Relaxed structures from a DFT study of SiI2N(C(CH3)(NCH(CH3)2))(CH(CH3)2) adsorbed on Ni-terminated δ-Ni2Si(100) (axes b < a < c)

They can include metastable forms and reference structures, such as a clean host or a free molecule. Learned potentials proposed many of the starting structures, and made any amorphous part.

A slab (C8H17I2N2Ni72Si37), relaxed in rev-vdW-DF2 with the first 48 atoms held:
138
Lattice="13.1821 0 0 -5.6624 11.904 0 0 0 25" pbc="T T F"
Ni -0.02 1.707 6
Ni 10.021 3.691 6
Ni 6.881 5.675 6
Ni 3.74 7.659 6
Ni 0.599 9.643 6
Ni -2.542 11.627 6
Ni 4.464 1.849 6.646
Ni 1.323 3.833 6.646
Ni -1.818 5.817 6.646
Ni 8.223 7.801 6.646
Ni 5.083 9.785 6.646
Ni 1.942 11.769 6.646
Si 8.826 1.8 6.872
Si 5.686 3.784 6.872
Si 2.545 5.768 6.872
Si -0.596 7.752 6.872
Si -3.737 9.736 6.872
Si 6.305 11.72 6.872
Si 2.235 1.8 7.232
Si -0.905 3.784 7.232
Si 9.136 5.768 7.232
Si 5.995 7.752 7.232
Si 2.854 9.736 7.232
Si -0.286 11.72 7.232
Ni 11.055 1.849 7.459
Ni 7.914 3.833 7.459
Ni 4.773 5.817 7.459
Ni 1.632 7.801 7.459
Ni -1.508 9.785 7.459
Ni -4.649 11.769 7.459
Ni 6.571 1.707 8.104
Ni 3.43 3.691 8.104
Ni 0.289 5.675 8.104
Ni -2.851 7.659 8.104
Ni 7.19 9.643 8.104
Ni 4.049 11.627 8.104
Ni 3.47 0.277 8.508
Ni 0.33 2.261 8.508
Ni 10.371 4.245 8.508
Ni 7.23 6.229 8.508
Ni 4.09 8.213 8.508
Ni 0.949 10.197 8.508
Ni 12.169 0.135 9.154
Ni 9.028 2.119 9.154
Ni 5.887 4.103 9.154
Ni 2.747 6.087 9.154
Ni -0.394 8.071 9.154
Ni -3.535 10.055 9.154
Si 7.818 0.186 9.345
Si 4.663 2.173 9.311
Si -1.613 6.133 9.346
Si 8.427 8.123 9.331
Si 1.519 4.162 9.354
Si 5.29 10.109 9.351
Si 1.191 0.172 9.735
Si 11.231 2.121 9.807
Si 8.091 4.102 9.794
Si 4.956 6.109 9.782
Si 1.814 8.076 9.786
Si -1.328 10.075 9.764
Ni 5.567 0.11 9.877
Ni 2.41 2.1 9.894
Ni -0.728 4.062 9.928
Ni 9.323 6.064 9.924
Ni 6.192 8.059 9.925
Ni 3.041 10.021 9.902
Ni 10.027 0.227 10.544
Ni 3.743 4.203 10.528
Ni 0.617 6.18 10.531
Ni 6.888 2.182 10.627
Ni -2.488 8.201 10.609
Ni 7.549 10.263 10.601
Ni 10.048 3.744 11.048
Ni 6.91 5.707 11.049
Ni 3.779 7.711 11.039
Ni 0.609 9.675 11.029
Ni -2.594 11.642 10.998
Ni 0.011 1.654 11.088
Ni 4.421 1.783 11.52
Ni 1.283 3.791 11.585
Ni -1.853 5.798 11.577
Ni 8.21 7.76 11.554
Ni 5.092 9.764 11.58
Ni 1.923 11.73 11.572
Si 5.633 3.686 12.122
Si -3.799 9.661 12.094
Si 2.219 1.777 12.195
Ni 10.994 1.811 12.224
Ni 7.896 3.791 12.23
Ni 4.742 5.776 12.198
Si -0.644 7.67 12.215
Ni 1.621 7.753 12.214
Si 2.858 9.697 12.207
Si -0.296 11.693 12.155
Si -0.939 3.753 12.255
Si 2.48 5.661 12.325
Si 9.122 5.758 12.265
Si 5.984 7.716 12.253
Ni -1.525 9.787 12.329
Si 6.279 11.645 12.301
Si 8.715 1.692 12.371
Ni -4.627 11.743 12.568
Ni 3.424 3.624 12.875
Ni 0.242 5.631 12.889
Ni 7.176 9.56 12.908
Ni 4.029 11.564 12.901
Ni -2.894 7.637 13.001
Ni 6.425 1.604 13.069
Si -1.544 10.403 14.402
H 1.111 9.584 14.628
H 6.466 3.49 14.711
H 2.466 11.723 14.727
H 3.993 3.368 14.863
I 2.065 0.038 15.044
N 5.932 1.528 14.996
N -0.164 11.127 15.228
C 6.013 2.928 15.543
I -2.582 8.126 15.539
C 1.037 10.256 15.508
C 2.325 11.069 15.604
C 5.52 0.548 15.747
H 3.177 10.375 15.667
C 4.635 3.553 15.758
H 4.739 4.641 15.869
H 7.956 2.611 16.448
H 2.341 11.699 16.508
H 4.083 3.164 16.624
C 6.997 3.086 16.704
H -0.047 8.797 16.733
H 1.723 8.687 16.82
C 0.876 9.388 16.759
H 7.188 4.159 16.853
C 5.102 0.636 17.192
H -1.406 11.86 17.359
H 4.829 1.637 17.528
H 6.643 2.674 17.657
H 0.878 9.999 17.675
H 5.93 0.274 17.826

A slab (C8H17I2N2Ni72Si37), relaxed in rev-vdW-DF2 with the first 48 atoms held:
138
Lattice="13.1821 0 0 -5.6624 11.904 0 0 0 25" pbc="T T F"
Ni -0.02 1.707 6
Ni 10.021 3.691 6
Ni 6.881 5.675 6
Ni 3.74 7.659 6
Ni 0.599 9.643 6
Ni -2.542 11.627 6
Ni 4.464 1.849 6.646
Ni 1.323 3.833 6.646
Ni -1.818 5.817 6.646
Ni 8.223 7.801 6.646
Ni 5.083 9.785 6.646
Ni 1.942 11.769 6.646
Si 8.826 1.8 6.872
Si 5.686 3.784 6.872
Si 2.545 5.768 6.872
Si -0.596 7.752 6.872
Si -3.737 9.736 6.872
Si 6.305 11.72 6.872
Si 2.235 1.8 7.232
Si -0.905 3.784 7.232
Si 9.136 5.768 7.232
Si 5.995 7.752 7.232
Si 2.854 9.736 7.232
Si -0.286 11.72 7.232
Ni 11.055 1.849 7.459
Ni 7.914 3.833 7.459
Ni 4.773 5.817 7.459
Ni 1.632 7.801 7.459
Ni -1.508 9.785 7.459
Ni -4.649 11.769 7.459
Ni 6.571 1.707 8.104
Ni 3.43 3.691 8.104
Ni 0.289 5.675 8.104
Ni -2.851 7.659 8.104
Ni 7.19 9.643 8.104
Ni 4.049 11.627 8.104
Ni 3.47 0.277 8.508
Ni 0.33 2.261 8.508
Ni 10.371 4.245 8.508
Ni 7.23 6.229 8.508
Ni 4.09 8.213 8.508
Ni 0.949 10.197 8.508
Ni 12.169 0.135 9.154
Ni 9.028 2.119 9.154
Ni 5.887 4.103 9.154
Ni 2.747 6.087 9.154
Ni -0.394 8.071 9.154
Ni -3.535 10.055 9.154
Si 4.669 2.171 9.349
Si 1.538 4.155 9.344
Si -1.62 6.135 9.312
Si 8.412 8.118 9.334
Si 7.813 0.181 9.366
Si 5.278 10.111 9.366
Si 1.188 0.155 9.783
Si 11.237 2.125 9.794
Si 8.1 4.113 9.78
Si 4.94 6.099 9.793
Si 1.824 8.072 9.768
Si -1.319 10.088 9.768
Ni 5.563 0.112 9.933
Ni 2.421 2.094 9.916
Ni -0.711 4.089 9.88
Ni 9.325 6.059 9.919
Ni 6.167 8.04 9.922
Ni 3.033 10.013 9.945
Ni 10.031 0.231 10.539
Ni 6.909 2.221 10.535
Ni -2.547 8.235 10.534
Ni 7.495 10.168 10.525
Ni 3.762 4.192 10.555
Ni 0.65 6.196 10.605
Ni 0.04 1.819 11.046
Ni 10.062 3.733 11.039
Ni 6.94 5.724 11.024
Ni 0.613 9.626 11.028
Ni -2.513 11.627 11.047
Ni 3.69 7.668 11.109
Ni -1.834 5.784 11.547
Ni 4.426 1.822 11.579
Ni 1.355 3.907 11.579
Ni 8.237 7.765 11.571
Ni 5.05 9.734 11.596
Ni 1.911 11.716 11.592
Si -0.653 7.692 11.877
Si -3.799 9.689 12.132
Si 2.226 1.782 12.219
Ni 11.039 1.784 12.214
Si -0.933 3.732 12.166
Si 5.659 3.671 12.199
Ni 7.919 3.8 12.21
Ni 4.796 5.767 12.177
Si 6.007 7.734 12.23
Ni -4.705 11.764 12.195
Si 8.776 1.699 12.313
Si 9.148 5.766 12.272
Si 2.811 9.681 12.277
Si 6.225 11.601 12.346
Si -0.298 11.707 12.258
Ni 1.552 7.74 12.443
Ni -1.511 9.776 12.374
Si 2.558 5.711 12.594
Ni 6.544 1.661 12.899
Ni -2.835 7.655 12.935
Ni 7.186 9.584 12.891
Ni 3.996 11.555 12.911
Ni 3.438 3.608 12.985
Ni 0.177 5.519 13.064
N 2.587 4.948 14.334
H 1.273 2.647 14.51
H 5.28 5.737 14.491
Si 0.863 7.581 14.514
C 1.16 4.775 14.603
H 4.211 7.147 14.799
I -1.56 8.917 14.836
H -1.939 4.621 15.016
H -0.303 3.211 15.1
C 0.776 3.405 15.126
N 0.477 5.908 15.188
C 4.576 6.197 15.212
H 4.679 3.455 15.415
C 3.444 5.236 15.538
H -2.422 6.241 15.537
C -1.911 5.326 15.86
C 4.008 3.946 16.14
H 5.15 6.422 16.123
H 1.133 3.265 16.162
C -0.483 5.594 16.327
H 2.782 5.726 16.276
I 2.136 8.941 16.272
H 3.226 3.228 16.415
H 10.697 4.888 16.692
H -0.097 4.661 16.753
H 4.593 4.18 17.043
H -0.793 7.598 17.206
C -0.412 6.603 17.47
H 0.613 6.717 17.846
H -1.038 6.219 18.29

A slab (C8H17I2N2Ni72Si37), relaxed in rev-vdW-DF2 with the first 48 atoms held:
138
Lattice="13.1821 0 0 -5.6624 11.904 0 0 0 25" pbc="T T F"
Ni -0.02 1.707 6
Ni 10.021 3.691 6
Ni 6.881 5.675 6
Ni 3.74 7.659 6
Ni 0.599 9.643 6
Ni -2.542 11.627 6
Ni 4.464 1.849 6.646
Ni 1.323 3.833 6.646
Ni -1.818 5.817 6.646
Ni 8.223 7.801 6.646
Ni 5.083 9.785 6.646
Ni 1.942 11.769 6.646
Si 8.826 1.8 6.872
Si 5.686 3.784 6.872
Si 2.545 5.768 6.872
Si -0.596 7.752 6.872
Si -3.737 9.736 6.872
Si 6.305 11.72 6.872
Si 2.235 1.8 7.232
Si -0.905 3.784 7.232
Si 9.136 5.768 7.232
Si 5.995 7.752 7.232
Si 2.854 9.736 7.232
Si -0.286 11.72 7.232
Ni 11.055 1.849 7.459
Ni 7.914 3.833 7.459
Ni 4.773 5.817 7.459
Ni 1.632 7.801 7.459
Ni -1.508 9.785 7.459
Ni -4.649 11.769 7.459
Ni 6.571 1.707 8.104
Ni 3.43 3.691 8.104
Ni 0.289 5.675 8.104
Ni -2.851 7.659 8.104
Ni 7.19 9.643 8.104
Ni 4.049 11.627 8.104
Ni 3.47 0.277 8.508
Ni 0.33 2.261 8.508
Ni 10.371 4.245 8.508
Ni 7.23 6.229 8.508
Ni 4.09 8.213 8.508
Ni 0.949 10.197 8.508
Ni 12.169 0.135 9.154
Ni 9.028 2.119 9.154
Ni 5.887 4.103 9.154
Ni 2.747 6.087 9.154
Ni -0.394 8.071 9.154
Ni -3.535 10.055 9.154
Si 7.806 0.186 9.311
Si 1.528 4.147 9.345
Si -1.615 6.14 9.33
Si 4.659 2.176 9.355
Si 8.43 8.125 9.351
Si 5.296 10.109 9.364
Si -1.332 10.093 9.737
Si 1.187 0.138 9.809
Si 11.232 2.114 9.796
Si 8.099 4.127 9.778
Si 4.957 6.095 9.781
Si 1.815 8.091 9.763
Ni 5.552 0.114 9.894
Ni 2.414 2.078 9.93
Ni -0.719 4.082 9.919
Ni 9.335 6.076 9.925
Ni 6.182 8.042 9.903
Ni 3.046 10.029 9.887
Ni 6.88 2.217 10.531
Ni 3.758 4.193 10.525
Ni 7.507 10.148 10.541
Ni 10.037 0.193 10.641
Ni 0.653 6.217 10.609
Ni -2.493 8.281 10.601
Ni 0.01 1.77 11.044
Ni 10.06 3.722 11.047
Ni 6.93 5.738 11.032
Ni 3.755 7.699 11.021
Ni 0.549 9.657 10.993
Ni -2.518 11.577 11.089
Ni 1.9 11.701 11.52
Ni 4.427 1.801 11.588
Ni 1.29 3.818 11.577
Ni -1.828 5.781 11.555
Ni 8.238 7.785 11.581
Ni 5.059 9.757 11.602
Si 8.784 1.701 12.086
Si -0.654 7.682 12.085
Ni 11.05 1.805 12.237
Ni 7.888 3.797 12.18
Si 2.501 5.691 12.192
Ni 4.771 5.769 12.186
Si 6.005 7.728 12.207
Si 2.848 9.721 12.176
Ni -4.725 11.74 12.228
Si -0.297 11.697 12.199
Si 2.203 1.77 12.257
Si 5.625 3.675 12.3
Si -0.914 3.782 12.258
Si 9.128 5.736 12.255
Ni 1.623 7.807 12.326
Si -3.764 9.672 12.295
Si 6.176 11.6 12.428
Ni -1.486 9.76 12.558
Ni 6.582 1.645 12.879
Ni 3.386 3.65 12.878
Ni -2.863 7.581 12.908
Ni 7.176 9.58 12.91
Ni 0.253 5.661 13.009
Ni 3.875 11.554 13.129
H 4.619 7.026 14.427
Si 1.617 8.383 14.404
H 7.584 1.988 14.549
H 10.158 2.141 14.522
I -0.492 9.943 15.015
H 5.702 9.266 15.133
N 3.32 11.462 15.085
N 2.983 9.112 15.277
H 3.303 6.326 15.407
C 4.215 6.936 15.449
C 10.166 1.729 15.543
C 7.621 1.588 15.594
I 0.471 6.178 15.576
H 11.097 1.159 15.673
H 6.751 0.938 15.765
C 8.945 0.86 15.829
C 2.893 10.441 15.777
H 4.952 6.387 16.053
C 3.988 8.309 16.065
C 5.317 9.064 16.148
H 7.544 2.469 16.249
H 10.173 2.576 16.248
H 6.052 8.446 16.683
H 5.236 10.025 16.676
H 9.001 0.627 16.903
H 3.589 8.168 17.09
C 2.365 10.529 17.198
H 1.647 11.348 17.328
H 1.863 9.589 17.456
H 3.184 10.684 17.922
